Relaxed structures from a DFT study of MoCl5 adsorbed on bare α-Al2O3(0001)

They can include metastable forms and reference structures, such as a clean host or a free molecule. Learned potentials proposed many of the starting structures, and made any amorphous part.

A slab (Al56Cl5MoO84, net moment 1 μB), relaxed in r2SCAN+rVV10 with the first 35 atoms held:
146
Lattice="12.5758 0 0 -6.2879 10.891 0 0 0 28" pbc="T T F"
Al 0.001 0 5
Al 8.085 1.556 5
Al 3.594 3.112 5
Al -0.897 4.668 5
Al 7.187 6.224 5
Al 2.696 7.78 5
Al -1.796 9.335 5
O 11.002 0.59 5.137
O 1.299 1.069 5.137
O 3.871 1.453 5.137
O 6.511 2.146 5.137
O 9.383 2.625 5.137
O -0.621 3.009 5.137
O 2.019 3.702 5.137
O 4.892 4.181 5.137
O 7.464 4.565 5.137
O -2.472 5.258 5.137
O 0.401 5.737 5.137
O 2.972 6.121 5.137
O 5.612 6.814 5.137
O -4.091 7.293 5.137
O -1.519 7.677 5.137
O 1.121 8.369 5.137
O 3.994 8.848 5.137
O 6.565 9.233 5.137
O -3.37 9.925 5.137
O -0.498 10.404 5.137
O 2.074 10.789 5.137
Al 5.391 1.038 6.002
Al 0.899 2.594 6.002
Al 8.984 4.149 6.002
Al 4.492 5.705 6.002
Al 0.001 7.261 6.002
Al -4.49 8.817 6.002
Al 3.594 10.373 6.002
Al 2.7 0.52 6.285
Al 10.777 2.077 6.273
Al 6.289 3.633 6.282
Al 1.798 5.187 6.285
Al -2.694 6.742 6.283
Al 5.39 8.292 6.286
Al 0.899 9.851 6.285
O 4.274 0.059 7.292
O 6.781 0.557 7.275
O 9.6 0.927 7.281
O -0.205 1.613 7.269
O 2.299 2.105 7.298
O 5.096 2.487 7.288
O 7.853 3.178 7.258
O 10.384 3.674 7.261
O 0.618 4.045 7.272
O 3.383 4.731 7.279
O 5.889 5.231 7.281
O 8.69 5.607 7.279
O -1.108 6.294 7.269
O 1.408 6.786 7.284
O 4.208 7.156 7.281
O 6.979 7.839 7.288
O -3.086 8.341 7.293
O -0.285 8.715 7.29
O 2.483 9.393 7.283
O 4.995 9.896 7.284
O -4.769 10.272 7.287
Al 0.007 0.003 8.116
Al 8.062 1.556 8.149
Al -0.899 4.674 8.144
Al 3.596 3.121 8.179
Al 7.176 6.22 8.196
Al 2.704 7.774 8.181
Al -1.79 9.336 8.193
Al 5.38 1.036 8.597
Al 0.926 2.598 8.613
Al 8.963 4.187 8.584
Al 4.504 5.698 8.588
Al 0.005 7.263 8.589
Al -4.466 8.789 8.595
Al 3.58 10.359 8.602
O 9.142 2.529 9.366
O -0.607 3.187 9.416
O -2.27 5.146 9.432
O 6.573 9.406 9.446
O 8.361 0.11 9.454
O 11.232 0.514 9.47
O 3.868 1.652 9.501
O 6.673 2.025 9.488
O 2.226 3.597 9.458
O 4.716 4.089 9.501
O 7.459 4.779 9.464
O 0.23 5.631 9.456
O 3.001 6.32 9.491
O 5.787 6.693 9.493
O 8.316 7.175 9.502
O -1.504 7.877 9.495
O 1.306 8.255 9.486
O 3.824 8.742 9.471
O -3.21 9.812 9.509
O -0.684 10.312 9.499
O 1.079 0.983 9.553
Al 10.658 2.137 10.207
Al 1.804 5.179 10.448
Al 2.685 0.544 10.532
Al 6.335 3.624 10.505
Al -2.685 6.686 10.505
Al 5.387 8.263 10.485
Al 0.925 9.855 10.488
Al 6.319 10.762 10.633
Al 8.107 1.551 10.748
Al -0.871 4.63 10.712
Al 3.605 3.1 10.751
Al 7.244 6.176 10.803
Al 2.709 7.799 10.772
Al -1.797 9.322 10.775
O -1.982 3.471 11.447
O 9.719 1.136 11.48
O 7 0.448 11.641
O 5.129 2.683 11.63
O 7.766 3.082 11.602
O 0.639 4.225 11.559
O 6.076 5.103 11.645
O 8.761 5.688 11.643
O -1.271 6.147 11.617
O 1.588 6.667 11.617
O 4.227 7.359 11.639
O 6.812 7.74 11.627
O -0.263 8.909 11.631
O 2.341 9.334 11.619
O 5.174 9.84 11.604
O -4.81 10.486 11.643
O -2.196 10.857 11.65
O 2.45 2.029 11.659
O 3.183 4.608 11.663
Al 4.495 5.688 11.745
O -2.916 8.207 11.652
Al 5.413 1.024 11.77
Al 0.008 7.244 11.765
Al -4.481 8.82 11.836
Al 3.606 10.408 12.03
Al 9.104 4.046 12.126
Al 1.22 2.909 12.445
O -0.276 1.797 12.772
Cl 9.843 3.445 14.248
Cl 3.632 10.878 14.316
Mo -0.859 1.575 14.425
Cl 1.174 3.23 14.636
Cl -5.76 10.725 14.912
Cl -1.064 2.137 16.625

A slab (Al56Cl5MoO84, net moment 1 μB), relaxed in r2SCAN+rVV10 with the first 35 atoms held:
146
Lattice="12.5758 0 0 -6.2879 10.891 0 0 0 28" pbc="T T F"
Al 0.001 0 5
Al 8.085 1.556 5
Al 3.594 3.112 5
Al -0.897 4.668 5
Al 7.187 6.224 5
Al 2.696 7.78 5
Al -1.796 9.335 5
O 11.002 0.59 5.137
O 1.299 1.069 5.137
O 3.871 1.453 5.137
O 6.511 2.146 5.137
O 9.383 2.625 5.137
O -0.621 3.009 5.137
O 2.019 3.702 5.137
O 4.892 4.181 5.137
O 7.464 4.565 5.137
O -2.472 5.258 5.137
O 0.401 5.737 5.137
O 2.972 6.121 5.137
O 5.612 6.814 5.137
O -4.091 7.293 5.137
O -1.519 7.677 5.137
O 1.121 8.369 5.137
O 3.994 8.848 5.137
O 6.565 9.233 5.137
O -3.37 9.925 5.137
O -0.498 10.404 5.137
O 2.074 10.789 5.137
Al 5.391 1.038 6.002
Al 0.899 2.594 6.002
Al 8.984 4.149 6.002
Al 4.492 5.705 6.002
Al 0.001 7.261 6.002
Al -4.49 8.817 6.002
Al 3.594 10.373 6.002
Al 2.695 0.518 6.281
Al 10.778 2.072 6.285
Al 6.292 3.631 6.287
Al 1.797 5.184 6.275
Al -2.694 6.743 6.288
Al 5.395 8.303 6.283
Al 0.896 9.859 6.279
O 4.274 0.064 7.279
O 6.788 0.567 7.278
O 9.593 0.942 7.285
O -0.213 1.619 7.279
O 2.303 2.109 7.269
O 5.108 2.488 7.275
O 7.875 3.176 7.294
O 10.386 3.672 7.291
O 0.612 4.045 7.28
O 3.377 4.733 7.288
O 5.898 5.228 7.284
O 8.701 5.603 7.291
O -1.111 6.283 7.289
O 1.399 6.782 7.265
O 4.203 7.146 7.273
O 6.974 7.843 7.281
O -3.093 8.344 7.276
O -0.282 8.713 7.286
O 2.469 9.406 7.266
O 4.998 9.905 7.273
O -4.78 10.269 7.282
Al 2.688 7.789 8.095
Al 8.078 1.556 8.193
Al 3.607 3.095 8.16
Al -0.895 4.66 8.177
Al 7.19 6.23 8.183
Al -1.8 9.337 8.165
Al 6.287 10.887 8.187
Al 5.398 1.041 8.589
Al 0.881 2.56 8.569
Al 8.991 4.149 8.598
Al 4.51 5.704 8.603
Al -0.017 7.273 8.612
Al -4.493 8.825 8.585
Al 3.6 10.408 8.607
O 2.208 3.545 9.417
O 3.843 8.747 9.38
O 8.355 0.119 9.455
O 11.197 0.502 9.47
O 1.116 0.974 9.479
O 3.891 1.664 9.484
O 6.681 2.04 9.495
O 9.214 2.536 9.515
O -0.588 3.233 9.496
O 4.706 4.078 9.464
O 7.483 4.779 9.493
O -2.276 5.161 9.494
O 0.25 5.656 9.475
O 2.92 6.348 9.471
O 5.797 6.714 9.465
O 8.306 7.215 9.495
O -1.535 7.902 9.456
O 1.301 8.222 9.495
O 6.578 9.443 9.485
O -3.206 9.821 9.485
O -0.681 10.312 9.466
Al 1.826 5.073 10.254
Al 2.681 0.542 10.481
Al 10.783 2.06 10.521
Al 6.295 3.643 10.493
Al -2.678 6.763 10.472
Al 5.4 8.316 10.475
Al 0.891 9.852 10.471
Al 2.788 7.901 10.585
Al -1.797 9.36 10.727
Al 12.542 0.01 10.783
Al 8.118 1.527 10.793
Al 3.619 3.146 10.76
Al -0.875 4.724 10.772
Al 7.175 6.228 10.77
O 3.164 4.743 11.527
O 4.157 7.357 11.549
O 2.3 9.303 11.504
O 6.959 0.444 11.634
O -0.373 1.562 11.645
O 2.468 2.059 11.614
O 7.701 3.079 11.636
O -1.986 3.587 11.644
O 0.689 4.347 11.58
O 6.03 5.138 11.619
O 8.72 5.818 11.623
O -1.239 6.25 11.632
O 6.78 7.759 11.636
O -0.288 8.931 11.589
O 5.112 9.791 11.602
O -4.779 10.487 11.628
O -2.201 10.883 11.612
O 9.623 1.06 11.665
O 5.11 2.722 11.651
O -2.891 8.245 11.655
Al 5.39 1.056 11.765
Al 0.901 2.664 11.797
Al 8.998 4.154 11.766
Al -4.486 8.828 11.755
Al 4.48 5.74 12.024
Al 3.555 10.294 12.16
Al -0.36 7.469 12.432
O 1.451 7.02 12.748
Cl 4.27 6.095 14.322
Cl 3.139 9.375 14.276
Mo 2.04 6.97 14.419
Cl -0.452 7.752 14.628
Cl 1.339 4.841 14.846
Cl 2.018 7.526 16.627

A slab (Al56Cl5MoO84, net moment 1 μB), relaxed in r2SCAN+rVV10 with the first 35 atoms held:
146
Lattice="12.5758 0 0 -6.2879 10.891 0 0 0 28" pbc="T T F"
Al 0.001 0 5
Al 8.085 1.556 5
Al 3.594 3.112 5
Al -0.897 4.668 5
Al 7.187 6.224 5
Al 2.696 7.78 5
Al -1.796 9.335 5
O 11.002 0.59 5.137
O 1.299 1.069 5.137
O 3.871 1.453 5.137
O 6.511 2.146 5.137
O 9.383 2.625 5.137
O -0.621 3.009 5.137
O 2.019 3.702 5.137
O 4.892 4.181 5.137
O 7.464 4.565 5.137
O -2.472 5.258 5.137
O 0.401 5.737 5.137
O 2.972 6.121 5.137
O 5.612 6.814 5.137
O -4.091 7.293 5.137
O -1.519 7.677 5.137
O 1.121 8.369 5.137
O 3.994 8.848 5.137
O 6.565 9.233 5.137
O -3.37 9.925 5.137
O -0.498 10.404 5.137
O 2.074 10.789 5.137
Al 5.391 1.038 6.002
Al 0.899 2.594 6.002
Al 8.984 4.149 6.002
Al 4.492 5.705 6.002
Al 0.001 7.261 6.002
Al -4.49 8.817 6.002
Al 3.594 10.373 6.002
Al 2.693 0.517 6.278
Al 10.781 2.079 6.282
Al 6.292 3.632 6.284
Al 1.795 5.187 6.283
Al -2.692 6.741 6.288
Al 5.392 8.3 6.285
Al 0.899 9.853 6.278
O 4.28 0.058 7.273
O 6.795 0.555 7.266
O 9.597 0.929 7.269
O -0.214 1.62 7.271
O 2.303 2.112 7.268
O 5.102 2.492 7.274
O 7.862 3.183 7.291
O 10.382 3.675 7.277
O 0.611 4.048 7.275
O 3.385 4.736 7.284
O 5.892 5.244 7.299
O 8.69 5.602 7.298
O -1.109 6.289 7.272
O 1.404 6.785 7.277
O 4.217 7.159 7.3
O 6.966 7.839 7.297
O -3.096 8.331 7.288
O -0.286 8.713 7.278
O 2.48 9.397 7.277
O 4.996 9.894 7.279
O -4.779 10.265 7.28
Al 3.588 3.109 8.148
Al 0 0.006 8.162
Al 8.097 1.546 8.164
Al -0.903 4.675 8.176
Al 7.195 6.233 8.178
Al 2.685 7.781 8.165
Al -1.797 9.324 8.173
Al 5.386 1.004 8.559
Al 0.891 2.596 8.575
Al 8.995 4.151 8.627
Al 4.493 5.717 8.615
Al -0.006 7.267 8.588
Al -4.476 8.821 8.617
Al 3.592 10.39 8.584
O 6.689 1.988 9.42
O 9.192 2.504 9.443
O 2.208 3.59 9.436
O 8.379 0.105 9.475
O 11.186 0.48 9.465
O 1.121 0.972 9.452
O 3.901 1.67 9.465
O -0.609 3.221 9.459
O 4.75 4.101 9.482
O 7.405 4.801 9.503
O -2.291 5.173 9.454
O 0.219 5.654 9.472
O 2.982 6.348 9.477
O 8.275 7.198 9.522
O -1.509 7.884 9.474
O 1.298 8.261 9.483
O 3.798 8.752 9.455
O 6.57 9.42 9.474
O -3.169 9.831 9.452
O -0.669 10.306 9.469
O 5.8 6.707 9.589
Al 6.331 3.51 10.295
Al 2.705 0.52 10.447
Al 1.777 5.183 10.432
Al 5.338 8.341 10.374
Al 10.775 2.098 10.478
Al -2.704 6.73 10.521
Al 0.913 9.879 10.477
Al 0.02 0.003 10.736
Al 3.605 3.12 10.716
Al 2.69 7.796 10.748
Al -1.775 9.34 10.739
Al 8.121 1.593 10.771
Al -0.94 4.662 10.763
Al 7.228 6.231 10.782
O 7.669 3.176 11.519
O 10.496 3.567 11.55
O 3.162 4.615 11.543
O 6.967 0.49 11.611
O 9.617 1.138 11.636
O -0.388 1.521 11.61
O 2.487 2.017 11.595
O 5.154 2.772 11.585
O 0.612 4.25 11.594
O 8.694 5.756 11.648
O -1.287 6.199 11.63
O 1.606 6.672 11.639
O 4.253 7.38 11.638
O -2.898 8.246 11.6
O -0.252 8.924 11.615
O 2.322 9.321 11.622
O 5.179 9.765 11.571
O -4.743 10.486 11.568
O -2.17 10.883 11.617
Al 5.398 1.092 11.788
Al 0.904 2.597 11.778
Al 0.017 7.262 11.778
O 6.919 7.803 11.853
Al 3.62 10.38 11.856
Al 8.986 4.113 12.225
O 6.02 5.641 12.242
Al 4.221 5.73 12.175
Al -4.316 8.967 12.179
Mo 6.146 7.133 13.553
Cl -4.592 8.803 14.336
Cl 9.107 3.802 14.352
Cl 4.121 5.804 14.364
Cl 4.854 8.789 14.479
Cl 7.16 6.022 15.177
